Relaxed structures from a DFT study of the (32-54) twin boundary in hcp Ru

They can include metastable forms and reference structures, such as a clean host or a free molecule. Learned potentials proposed many of the starting structures, and made any amorphous part.

One form of the boundary (Ru102), relaxed in r2SCAN:
102
Lattice="6.8859 0 0 1.6092 8.1709 0 0 0 25.0793" pbc="T T T"
Ru 6.786 2.68 0.059
Ru 2.293 1.54 0.198
Ru 5.206 7.463 0.554
Ru 7.573 6.347 0.731
Ru 2.024 4.063 1.037
Ru 4.416 2.921 1.169
Ru 5.735 0.654 1.5
Ru 2.826 7.696 1.677
Ru 4.128 5.444 2.004
Ru 6.523 4.307 2.138
Ru 0.99 2.011 2.446
Ru 3.364 0.894 2.622
Ru 6.248 6.821 2.995
Ru 1.756 5.683 3.126
Ru 3.099 3.404 3.386
Ru 5.49 2.267 3.535
Ru 8.36 8.146 3.921
Ru 3.865 7.033 4.134
Ru 5.191 4.791 4.392
Ru 7.589 3.651 4.476
Ru 2.034 1.317 4.793
Ru 4.395 0.241 5.174
Ru 7.3 6.159 5.475
Ru 2.8 5.054 5.555
Ru 4.159 2.803 5.659
Ru 6.596 1.617 5.848
Ru 2.503 7.513 6.538
Ru 4.916 6.394 6.596
Ru 1.817 2.88 6.699
Ru 6.284 4.088 6.652
Ru 5.041 1.785 7.758
Ru 3.889 4.176 7.854
Ru 1.501 5.297 7.859
Ru 2.919 0.454 8.103
Ru 6.941 7.472 8.065
Ru 1.739 2.799 8.985
Ru 6.233 3.891 9.065
Ru 4.881 6.224 9.178
Ru 2.471 7.333 9.286
Ru 6.512 1.43 9.794
Ru 4.101 2.596 9.991
Ru 2.755 4.868 10.192
Ru 7.238 5.979 10.292
Ru 4.341 0.049 10.604
Ru 1.976 1.138 10.867
Ru 7.538 3.458 11.249
Ru 5.143 4.593 11.334
Ru 3.823 6.852 11.606
Ru 8.326 7.974 11.782
Ru 5.43 2.071 12.144
Ru 3.046 3.208 12.315
Ru 1.709 5.491 12.599
Ru 6.202 6.631 12.738
Ru 3.29 0.708 13.094
Ru 0.922 1.824 13.27
Ru 6.471 4.108 13.577
Ru 4.079 5.25 13.708
Ru 2.761 7.517 14.039
Ru 5.669 0.475 14.217
Ru 4.368 2.727 14.544
Ru 1.972 3.864 14.678
Ru 7.505 6.16 14.986
Ru 5.131 7.277 15.161
Ru 2.247 1.35 15.535
Ru 6.739 2.488 15.666
Ru 5.396 4.767 15.926
Ru 3.005 5.904 16.075
Ru 0.135 0.024 16.461
Ru 4.63 1.138 16.673
Ru 3.305 3.38 16.932
Ru 0.906 4.52 17.016
Ru 6.461 6.853 17.333
Ru 4.1 7.93 17.714
Ru 1.195 2.011 18.015
Ru 5.696 3.116 18.095
Ru 4.336 5.368 18.199
Ru 1.899 6.554 18.388
Ru 5.992 0.658 19.078
Ru 3.579 1.777 19.136
Ru 2.211 4.083 19.191
Ru 6.679 5.291 19.239
Ru 3.454 6.386 20.298
Ru 6.994 2.874 20.398
Ru 4.606 3.995 20.393
Ru 1.554 0.699 20.605
Ru 5.576 7.717 20.643
Ru 6.757 5.372 21.525
Ru 2.262 4.28 21.605
Ru 3.614 1.947 21.717
Ru 6.024 0.838 21.825
Ru 1.983 6.74 22.334
Ru 4.394 5.575 22.53
Ru 5.741 3.303 22.732
Ru 1.257 2.192 22.831
Ru 4.154 8.122 23.144
Ru 6.519 7.033 23.406
Ru 0.957 4.713 23.788
Ru 3.352 3.578 23.873
Ru 4.672 1.319 24.146
Ru 0.169 0.196 24.322
Ru 3.065 6.1 24.684
Ru 5.449 4.963 24.854

One form of the boundary (Ru102), relaxed in r2SCAN:
102
Lattice="6.8859 0 0 1.6092 8.1709 0 0 0 25.0696" pbc="T T T"
Ru 6.217 0.221 0.274
Ru 3.314 7.28 0.475
Ru 4.643 5.025 0.785
Ru 7.029 3.884 0.891
Ru 1.498 1.59 1.231
Ru 3.85 0.458 1.434
Ru 6.742 6.402 1.769
Ru 2.245 5.271 1.89
Ru 3.574 2.98 2.12
Ru 6.028 1.841 2.271
Ru 1.977 7.758 2.854
Ru 4.38 6.616 2.961
Ru 5.711 4.354 3.133
Ru 1.209 3.267 3.204
Ru 2.456 0.894 3.622
Ru 6.469 7.939 3.903
Ru 3.345 4.584 4.197
Ru 7.819 5.699 4.156
Ru 4.696 2.297 4.308
Ru 6.807 0.955 5.432
Ru 2.257 2.519 5.432
Ru 6.815 3.559 5.432
Ru 5.468 5.897 5.432
Ru 3.05 7.002 5.432
Ru 4.696 2.297 6.556
Ru 3.345 4.584 6.668
Ru 7.819 5.699 6.709
Ru 6.469 7.939 6.961
Ru 2.456 0.894 7.242
Ru 1.209 3.267 7.66
Ru 5.711 4.354 7.731
Ru 4.38 6.616 7.903
Ru 1.977 7.758 8.01
Ru 6.028 1.841 8.594
Ru 3.574 2.98 8.745
Ru 2.245 5.271 8.974
Ru 6.742 6.402 9.096
Ru 3.85 0.458 9.43
Ru 1.498 1.59 9.634
Ru 7.029 3.884 9.973
Ru 4.643 5.025 10.079
Ru 3.314 7.28 10.389
Ru 6.217 0.221 10.591
Ru 4.93 2.495 10.915
Ru 2.534 3.64 11.077
Ru 1.194 5.919 11.364
Ru 5.697 7.043 11.522
Ru 2.798 1.128 11.877
Ru 7.301 2.252 12.035
Ru 5.961 4.531 12.322
Ru 3.565 5.676 12.484
Ru 2.279 7.95 12.808
Ru 5.182 0.891 13.01
Ru 3.852 3.146 13.32
Ru 1.466 4.287 13.426
Ru 6.997 6.581 13.765
Ru 4.645 7.713 13.969
Ru 1.753 1.769 14.303
Ru 6.25 2.9 14.425
Ru 4.921 5.191 14.654
Ru 2.467 6.33 14.806
Ru 6.518 0.413 15.389
Ru 4.115 1.555 15.496
Ru 2.784 3.817 15.668
Ru 7.286 4.904 15.739
Ru 6.039 7.277 16.157
Ru 2.027 0.232 16.438
Ru 0.676 2.472 16.69
Ru 5.15 3.587 16.732
Ru 3.799 5.874 16.843
Ru 5.445 1.169 17.967
Ru 3.027 2.274 17.967
Ru 1.68 4.611 17.967
Ru 6.239 5.652 17.967
Ru 1.689 7.216 17.967
Ru 3.799 5.874 19.091
Ru 0.676 2.472 19.244
Ru 5.15 3.587 19.202
Ru 2.027 0.232 19.496
Ru 6.039 7.277 19.777
Ru 7.286 4.904 20.195
Ru 2.784 3.817 20.266
Ru 4.115 1.555 20.438
Ru 6.518 0.413 20.545
Ru 2.467 6.33 21.128
Ru 4.921 5.191 21.28
Ru 6.25 2.9 21.509
Ru 1.753 1.769 21.631
Ru 4.645 7.713 21.965
Ru 6.997 6.581 22.169
Ru 1.466 4.287 22.508
Ru 3.852 3.146 22.614
Ru 5.182 0.891 22.924
Ru 2.279 7.95 23.126
Ru 3.565 5.676 23.45
Ru 5.961 4.531 23.612
Ru 7.301 2.252 23.899
Ru 2.798 1.128 24.057
Ru 5.697 7.043 24.412
Ru 1.194 5.919 24.57
Ru 2.534 3.64 24.857
Ru 4.93 2.495 25.019

One form of the boundary (Ru100), relaxed in r2SCAN:
100
Lattice="6.8859 0 0 1.6092 8.1709 0 0 0 24.5792" pbc="T T T"
Ru 1.726 0.561 0.058
Ru 4.681 6.44 0.382
Ru 7.06 5.31 0.556
Ru 1.461 3.063 0.88
Ru 3.847 1.944 1.048
Ru 6.816 7.812 1.362
Ru 2.32 6.682 1.519
Ru 3.596 4.426 1.867
Ru 5.974 3.299 2
Ru 0.409 1.044 2.295
Ru 4.397 8.077 2.392
Ru 5.716 5.773 2.781
Ru 1.223 4.651 2.976
Ru 2.516 2.42 3.32
Ru 4.922 1.313 3.407
Ru 7.856 7.123 3.682
Ru 3.351 6.027 4.007
Ru 7.04 2.605 4.446
Ru 4.626 3.781 4.422
Ru 1.471 0.383 4.604
Ru 5.467 7.499 4.648
Ru 6.729 5.017 5.131
Ru 3.602 1.745 5.633
Ru 2.275 4.065 5.588
Ru 6.019 0.505 5.666
Ru 6.529 6.653 6.765
Ru 4.119 7.606 6.751
Ru 1.22 1.789 6.856
Ru 5.722 2.892 6.873
Ru 4.306 5.062 7.118
Ru 2.046 6.347 7.505
Ru 5.995 0.466 8.061
Ru 3.56 1.512 8.107
Ru 2.228 3.832 8.274
Ru 6.695 4.893 8.544
Ru 1.456 0.166 9.05
Ru 5.446 7.214 8.964
Ru 7.023 2.459 9.291
Ru 4.602 3.57 9.369
Ru 3.332 5.822 9.77
Ru 7.854 6.921 9.974
Ru 4.885 1.076 10.322
Ru 2.501 2.209 10.427
Ru 1.196 4.447 10.75
Ru 5.704 5.581 10.923
Ru 4.373 7.867 11.278
Ru 0.394 0.83 11.417
Ru 5.947 3.093 11.723
Ru 3.581 4.216 11.875
Ru 2.273 6.476 12.193
Ru 6.769 7.61 12.348
Ru 3.814 1.731 12.671
Ru 1.435 2.861 12.846
Ru 7.034 5.108 13.17
Ru 4.648 6.227 13.338
Ru 1.679 0.359 13.651
Ru 6.175 1.488 13.808
Ru 4.899 3.745 14.156
Ru 2.521 4.872 14.29
Ru 8.086 7.127 14.585
Ru 4.098 0.094 14.681
Ru 2.779 2.398 15.07
Ru 7.272 3.52 15.265
Ru 5.979 5.751 15.61
Ru 3.574 6.858 15.696
Ru 0.639 1.048 15.971
Ru 5.144 2.144 16.296
Ru 3.869 4.39 16.712
Ru 1.455 5.565 16.736
Ru 3.028 0.671 16.938
Ru 7.024 7.788 16.894
Ru 1.766 3.154 17.421
Ru 6.221 4.106 17.878
Ru 4.893 6.426 17.922
Ru 2.476 7.666 17.955
Ru 4.376 0.565 19.041
Ru 1.966 1.518 19.054
Ru 7.275 6.382 19.145
Ru 2.773 5.279 19.163
Ru 4.189 3.109 19.408
Ru 6.449 1.823 19.794
Ru 4.935 6.659 20.397
Ru 2.501 7.705 20.35
Ru 6.267 4.339 20.563
Ru 1.8 3.277 20.834
Ru 3.049 0.957 21.254
Ru 7.039 8.004 21.34
Ru 1.472 5.712 21.581
Ru 3.893 4.601 21.658
Ru 5.163 2.349 22.06
Ru 0.641 1.249 22.263
Ru 3.61 7.095 22.612
Ru 5.994 5.962 22.716
Ru 7.299 3.724 23.04
Ru 2.791 2.59 23.212
Ru 4.122 0.304 23.568
Ru 8.101 7.34 23.707
Ru 2.548 5.078 24.012
Ru 4.914 3.954 24.165
Ru 6.222 1.695 24.483

One form of the boundary (Ru202), relaxed in r2SCAN:
202
Lattice="8.4952 8.1709 0 -5.2767 8.1709 0 0 0 24.8724" pbc="T T T"
Ru -0.146 1.253 -0.002
Ru 1.468 9.422 0.011
Ru -3.035 8.279 0.136
Ru 3.865 8.288 0.141
Ru 5.207 5.995 0.449
Ru -1.693 5.988 0.463
Ru 0.682 4.877 0.64
Ru 2.301 13.049 0.631
Ru 1.973 2.628 0.997
Ru 3.594 10.81 0.987
Ru -0.908 9.658 1.13
Ru 5.983 9.677 1.128
Ru 0.429 7.381 1.403
Ru 7.352 7.366 1.446
Ru 2.823 6.248 1.551
Ru 4.435 14.411 1.625
Ru 4.101 3.968 1.929
Ru 5.701 12.152 1.974
Ru -0.399 2.846 2.105
Ru 1.216 11.021 2.106
Ru -4.35 8.762 2.384
Ru 2.533 8.778 2.376
Ru -1.966 7.647 2.461
Ru 4.929 7.629 2.456
Ru -0.681 5.304 2.843
Ru 0.991 13.468 2.836
Ru 1.721 4.224 3.147
Ru 3.341 12.39 3.175
Ru -2.243 10.149 3.449
Ru 4.636 10.141 3.422
Ru 7.037 9.034 3.521
Ru 0.162 9.063 3.521
Ru 1.495 6.789 3.675
Ru 3.123 14.867 3.829
Ru 3.931 5.613 3.868
Ru -3.017 5.557 4.075
Ru 0.653 2.211 4.526
Ru -1.751 3.317 4.459
Ru -0.115 11.527 4.485
Ru -3.258 8.083 4.646
Ru 3.616 8.074 4.617
Ru 2.285 10.405 4.564
Ru -0.854 6.944 4.684
Ru 6.023 6.954 4.676
Ru 1.991 12.892 5.671
Ru 2.685 3.392 5.793
Ru 0.254 4.543 5.796
Ru 2.411 5.862 5.827
Ru 1.248 8.27 5.817
Ru 8.101 8.297 5.818
Ru -1.113 9.398 5.816
Ru 5.723 9.419 5.817
Ru 4.439 11.793 5.794
Ru 6.025 6.94 6.955
Ru -0.849 6.951 6.953
Ru -3.257 8.103 6.986
Ru 3.616 8.097 7.016
Ru 0.653 2.227 7.099
Ru 2.277 10.434 7.07
Ru -0.122 11.553 7.144
Ru -1.75 3.334 7.161
Ru -3.022 5.572 7.555
Ru 3.931 5.632 7.778
Ru 3.121 14.88 7.814
Ru 1.496 6.812 7.965
Ru 7.03 9.048 8.106
Ru 0.162 9.084 8.108
Ru -2.239 10.172 8.174
Ru 4.636 10.161 8.2
Ru 1.716 4.245 8.479
Ru 3.338 12.405 8.455
Ru -0.687 5.321 8.795
Ru 0.98 13.491 8.826
Ru -1.97 7.665 9.168
Ru 4.929 7.651 9.175
Ru -4.355 8.774 9.244
Ru 2.53 8.804 9.253
Ru -0.402 2.861 9.524
Ru 1.207 11.044 9.527
Ru 4.092 3.986 9.71
Ru 5.695 12.171 9.655
Ru 4.435 14.429 10.015
Ru 2.82 6.271 10.088
Ru 0.426 7.402 10.23
Ru 7.35 7.386 10.188
Ru -0.914 9.677 10.502
Ru 5.981 9.697 10.502
Ru 1.967 2.646 10.634
Ru 3.59 10.829 10.644
Ru 0.683 4.896 10.992
Ru 2.303 13.067 11.008
Ru -1.691 6.007 11.169
Ru 5.209 6.014 11.182
Ru -3.037 8.299 11.495
Ru 3.861 8.31 11.49
Ru -0.147 1.273 11.636
Ru 1.464 9.442 11.621
Ru -1.459 3.525 11.954
Ru 0.157 11.704 11.951
Ru 3.059 4.657 12.122
Ru 4.678 12.836 12.114
Ru 1.751 6.92 12.447
Ru 3.364 15.089 12.435
Ru -0.647 8.054 12.577
Ru 6.253 8.062 12.573
Ru -1.989 10.347 12.886
Ru 4.911 10.354 12.899
Ru 0.918 3.292 13.068
Ru 2.536 11.465 13.076
Ru -0.375 5.532 13.423
Ru 1.245 13.714 13.433
Ru -2.765 6.665 13.565
Ru 4.127 6.684 13.566
Ru 2.79 8.96 13.839
Ru -4.133 8.976 13.882
Ru 0.395 10.094 13.987
Ru -1.216 1.931 14.061
Ru -2.482 4.189 14.41
Ru -0.882 12.373 14.365
Ru 2.003 5.32 14.542
Ru 3.617 13.495 14.541
Ru 0.686 7.563 14.812
Ru 7.568 7.58 14.82
Ru -1.711 8.713 14.892
Ru 5.184 8.695 14.897
Ru 2.228 2.873 15.272
Ru 3.899 11.038 15.279
Ru -0.123 3.952 15.611
Ru 1.498 12.117 15.583
Ru -1.417 6.201 15.858
Ru 5.462 6.193 15.885
Ru -3.818 7.308 15.958
Ru 3.057 7.279 15.957
Ru 1.724 9.553 16.111
Ru 0.095 1.474 16.265
Ru -0.712 10.729 16.305
Ru 6.236 10.785 16.512
Ru 3.334 4.815 16.921
Ru 4.97 13.025 16.895
Ru 0.934 5.936 17
Ru 2.566 14.131 16.962
Ru -0.397 8.267 17.053
Ru 6.476 8.258 17.082
Ru -2.804 9.388 17.113
Ru 4.073 9.398 17.12
Ru 1.228 3.45 18.107
Ru -1.22 4.548 18.23
Ru 2.964 11.798 18.232
Ru 0.533 12.949 18.229
Ru -2.505 6.922 18.253
Ru 4.331 6.943 18.252
Ru -4.883 8.045 18.254
Ru 1.97 8.072 18.253
Ru 0.807 10.48 18.263
Ru 6.476 8.239 19.422
Ru -2.807 9.402 19.392
Ru 4.068 9.391 19.389
Ru 0.941 5.908 19.507
Ru -0.397 8.245 19.452
Ru 2.566 14.115 19.535
Ru 3.34 4.789 19.58
Ru 4.969 13.008 19.597
Ru 6.241 10.77 19.992
Ru -0.713 10.71 20.214
Ru 0.098 1.462 20.251
Ru 1.722 9.53 20.401
Ru -3.811 7.294 20.542
Ru 3.057 7.257 20.544
Ru -1.418 6.181 20.636
Ru 5.457 6.17 20.611
Ru -0.12 3.936 20.891
Ru 1.503 12.097 20.915
Ru 3.905 11.021 21.231
Ru 2.239 2.851 21.263
Ru -1.711 8.691 21.611
Ru 5.188 8.677 21.604
Ru 0.688 7.537 21.689
Ru 7.573 7.568 21.68
Ru 2.011 5.297 21.963
Ru 3.62 13.481 21.96
Ru -2.476 4.171 22.091
Ru -0.873 12.355 22.146
Ru -1.217 1.912 22.452
Ru 0.398 10.071 22.524
Ru -4.131 8.956 22.624
Ru 2.792 8.939 22.666
Ru -2.763 6.644 22.938
Ru 4.132 6.664 22.939
Ru -0.372 5.512 23.08
Ru 1.252 13.696 23.07
Ru 0.916 3.274 23.444
Ru 2.535 11.446 23.428
Ru -1.991 10.328 23.618
Ru 4.91 10.335 23.605
Ru -0.643 8.032 23.927
Ru 6.255 8.043 23.931
Ru 1.754 6.899 24.057
Ru 3.365 15.069 24.072
Ru 3.061 4.638 24.387
Ru 4.677 12.817 24.39
Ru -1.459 3.506 24.55
Ru 0.159 11.685 24.558

The cleaved cell (Ru102, net moment 2.1 μB), relaxed in r2SCAN:
102
Lattice="6.8859 0 0 1.6092 8.1709 0 0 0 38.0793" pbc="T T F"
Ru 5.086 1.906 6.935
Ru 3.807 4.176 7.247
Ru 1.457 5.299 7.394
Ru 7.022 7.54 7.676
Ru 3.078 0.531 7.864
Ru 1.708 2.808 8.114
Ru 6.258 3.92 8.225
Ru 4.888 6.194 8.49
Ru 2.527 7.313 8.693
Ru 6.484 1.419 8.978
Ru 4.079 2.542 9.175
Ru 2.761 4.813 9.498
Ru 7.25 5.92 9.68
Ru 4.353 0.044 9.984
Ru 1.966 1.174 10.146
Ru 7.532 3.433 10.458
Ru 5.164 4.586 10.609
Ru 3.832 6.85 10.915
Ru 8.348 7.981 11.085
Ru 5.411 2.07 11.411
Ru 3.024 3.206 11.6
Ru 1.703 5.477 11.907
Ru 6.192 6.615 12.063
Ru 3.276 0.705 12.402
Ru 0.906 1.827 12.553
Ru 6.477 4.089 12.857
Ru 4.087 5.232 12.984
Ru 2.756 7.508 13.327
Ru 5.667 0.468 13.503
Ru 4.365 2.72 13.821
Ru 1.971 3.857 13.97
Ru 7.499 6.152 14.288
Ru 5.121 7.273 14.465
Ru 2.237 1.347 14.832
Ru 6.735 2.482 14.952
Ru 5.391 4.758 15.216
Ru 3.001 5.893 15.366
Ru 0.128 0.023 15.75
Ru 4.624 1.13 15.964
Ru 3.303 3.37 16.225
Ru 0.905 4.505 16.31
Ru 6.455 6.844 16.625
Ru 4.095 7.923 17.006
Ru 1.19 2.003 17.307
Ru 5.692 3.113 17.385
Ru 4.338 5.361 17.488
Ru 1.9 6.542 17.666
Ru 5.99 0.65 18.369
Ru 3.577 1.767 18.427
Ru 2.208 4.07 18.486
Ru 6.682 5.29 18.534
Ru 3.435 6.388 19.581
Ru 6.99 2.874 19.693
Ru 4.601 3.998 19.684
Ru 1.555 0.705 19.905
Ru 5.567 7.701 19.969
Ru 6.758 5.372 20.819
Ru 2.263 4.285 20.899
Ru 3.617 1.951 21.013
Ru 6.026 0.845 21.118
Ru 1.982 6.746 21.627
Ru 4.397 5.582 21.815
Ru 5.737 3.307 22.021
Ru 1.256 2.199 22.124
Ru 4.148 8.131 22.439
Ru 6.515 7.042 22.694
Ru 0.96 4.719 23.082
Ru 3.351 3.585 23.166
Ru 4.669 1.332 23.44
Ru 0.165 0.206 23.612
Ru 3.069 6.105 23.965
Ru 5.449 4.971 24.143
Ru 6.783 2.689 24.439
Ru 2.289 1.555 24.574
Ru 5.204 7.476 24.929
Ru 7.578 6.353 25.096
Ru 2.032 4.061 25.423
Ru 4.416 2.923 25.554
Ru 5.718 0.67 25.869
Ru 2.815 7.709 26.024
Ru 4.132 5.447 26.361
Ru 6.524 4.316 26.511
Ru 0.974 2.041 26.828
Ru 3.348 0.91 27.009
Ru 6.274 6.821 27.337
Ru 1.771 5.677 27.49
Ru 3.105 3.406 27.806
Ru 5.473 2.272 27.938
Ru 6.777 0.001 28.278
Ru 3.885 7.068 28.436
Ru 5.185 4.761 28.759
Ru 7.588 3.647 28.928
Ru 2.01 1.367 29.237
Ru 4.395 0.24 29.436
Ru 7.361 6.162 29.714
Ru 2.814 5.011 29.901
Ru 4.218 2.769 30.148
Ru 6.553 1.627 30.297
Ru 2.569 7.519 30.559
Ru 4.929 6.363 30.702
Ru 6.254 4.137 31.014
Ru 1.744 2.988 31.144

The cleaved cell (Ru102, net moment 0.3 μB), relaxed in r2SCAN:
102
Lattice="6.8859 0 0 1.6092 8.1709 0 0 0 38.0793" pbc="T T F"
Ru 0.622 0.754 6.878
Ru 5.138 1.907 7.013
Ru 3.816 4.135 7.327
Ru 1.455 5.284 7.469
Ru 7.039 7.569 7.736
Ru 3.097 0.538 7.883
Ru 1.698 2.776 8.131
Ru 6.249 3.929 8.315
Ru 4.894 6.178 8.592
Ru 2.506 7.302 8.785
Ru 6.476 1.413 9.097
Ru 4.066 2.533 9.267
Ru 2.773 4.834 9.592
Ru 7.273 5.934 9.752
Ru 4.357 0.041 10.09
Ru 1.988 1.176 10.222
Ru 7.545 3.439 10.546
Ru 5.169 4.581 10.691
Ru 3.843 6.851 11.005
Ru 8.349 7.985 11.193
Ru 5.41 2.082 11.521
Ru 3.027 3.211 11.68
Ru 1.707 5.474 11.994
Ru 6.21 6.61 12.153
Ru 3.291 0.701 12.486
Ru 0.918 1.831 12.634
Ru 6.485 4.095 12.939
Ru 4.096 5.237 13.075
Ru 2.765 7.515 13.424
Ru 5.671 0.471 13.597
Ru 4.37 2.722 13.915
Ru 1.981 3.858 14.061
Ru 7.512 6.154 14.378
Ru 5.133 7.274 14.553
Ru 2.242 1.35 14.921
Ru 6.742 2.485 15.041
Ru 5.4 4.759 15.308
Ru 3.012 5.896 15.457
Ru 0.136 0.023 15.842
Ru 4.632 1.132 16.056
Ru 3.313 3.374 16.31
Ru 0.913 4.51 16.396
Ru 6.462 6.849 16.723
Ru 4.105 7.926 17.101
Ru 1.201 2.006 17.39
Ru 5.7 3.114 17.468
Ru 4.346 5.362 17.583
Ru 1.91 6.54 17.761
Ru 5.998 0.65 18.45
Ru 3.585 1.777 18.509
Ru 2.216 4.074 18.574
Ru 6.694 5.28 18.622
Ru 3.441 6.374 19.687
Ru 6.995 2.862 19.782
Ru 4.61 3.982 19.772
Ru 1.56 0.689 19.96
Ru 5.576 7.697 19.984
Ru 6.755 5.354 20.906
Ru 2.263 4.255 20.986
Ru 3.618 1.922 21.093
Ru 6.022 0.809 21.193
Ru 1.978 6.712 21.722
Ru 4.392 5.547 21.91
Ru 5.74 3.278 22.109
Ru 1.254 2.166 22.199
Ru 4.152 8.101 22.513
Ru 6.514 7.011 22.79
Ru 3.354 3.553 23.249
Ru 0.959 4.682 23.167
Ru 4.671 1.298 23.533
Ru 0.165 0.175 23.7
Ru 3.066 6.071 24.062
Ru 5.453 4.938 24.229
Ru 6.789 2.65 24.518
Ru 2.291 1.523 24.655
Ru 5.188 7.451 25.011
Ru 7.572 6.324 25.168
Ru 2.031 4.032 25.503
Ru 4.407 2.9 25.655
Ru 5.729 0.64 25.975
Ru 2.819 7.674 26.115
Ru 4.135 5.407 26.45
Ru 6.521 4.284 26.59
Ru 0.974 2.009 26.912
Ru 3.349 0.879 27.076
Ru 6.268 6.786 27.414
Ru 1.772 5.663 27.577
Ru 3.083 3.363 27.913
Ru 5.477 2.238 28.031
Ru 8.393 8.128 28.375
Ru 3.878 7.025 28.542
Ru 5.205 4.755 28.847
Ru 7.583 3.599 29.003
Ru 2.019 1.327 29.315
Ru 4.407 0.196 29.494
Ru 7.299 6.128 29.754
Ru 2.823 4.992 29.917
Ru 4.195 2.748 30.237
Ru 6.494 1.643 30.37
Ru 4.943 6.346 30.773
Ru 6.254 4.109 31.097
Ru 1.761 2.956 31.201
